Relaxed structures from a DFT study of an adlayer of atomic Al on Al/Ir-terminated IrAl(110)

They can include metastable forms and reference structures, such as a clean host or a free molecule. Learned potentials proposed many of the starting structures, and made any amorphous part.

A slab (32 Al and 32 Ir atoms), relaxed in rev-vdW-DF2 with the first 32 atoms held:
64
Lattice="10.4141 0 0 -3.4714 9.8185 0 0 0 22.5" pbc="T T F"
Ir 0.868 1.227 6
Al 3.471 1.227 6
Ir 6.075 1.227 6
Al 8.678 1.227 6
Al 0 3.682 6
Ir 2.603 3.682 6
Al 5.207 3.682 6
Ir 7.81 3.682 6
Ir -0.868 6.136 6
Al 1.736 6.136 6
Ir 4.339 6.136 6
Al 6.943 6.136 6
Al -1.736 8.591 6
Ir 0.868 8.591 6
Al 3.471 8.591 6
Ir 6.075 8.591 6
Al 0 0 8.126
Ir 2.603 0 8.126
Al 5.207 0 8.126
Ir 7.81 0 8.126
Ir -0.868 2.455 8.126
Al 1.736 2.455 8.126
Ir 4.339 2.455 8.126
Al 6.943 2.455 8.126
Al -1.736 4.909 8.126
Ir 0.868 4.909 8.126
Al 3.471 4.909 8.126
Ir 6.075 4.909 8.126
Ir -2.603 7.364 8.126
Al 0 7.364 8.126
Ir 2.603 7.364 8.126
Al 5.207 7.364 8.126
Ir 0.868 1.228 10.198
Ir 6.075 1.227 10.198
Ir 2.604 3.682 10.198
Ir 7.811 3.682 10.198
Ir -0.868 6.137 10.198
Ir 4.339 6.136 10.198
Ir 0.868 8.591 10.198
Ir 6.074 8.591 10.198
Al 3.471 1.227 10.275
Al 8.678 1.227 10.276
Al 0 3.682 10.278
Al 5.208 3.681 10.277
Al 1.736 6.136 10.275
Al 6.943 6.136 10.275
Al -1.736 8.591 10.277
Al 3.471 8.591 10.278
Ir 2.606 0.003 12.278
Ir 7.813 0.002 12.28
Ir 4.338 2.452 12.278
Ir 9.545 2.452 12.28
Ir 0.87 4.912 12.279
Ir 6.077 4.912 12.278
Ir 2.602 7.361 12.278
Ir 7.809 7.361 12.278
Al 1.734 2.456 12.524
Al 6.941 2.456 12.524
Al -1.733 4.908 12.524
Al 3.474 4.907 12.523
Al -0.002 7.365 12.523
Al 5.205 7.365 12.524
Al -3.469 9.817 12.524
Al 1.738 9.817 12.524
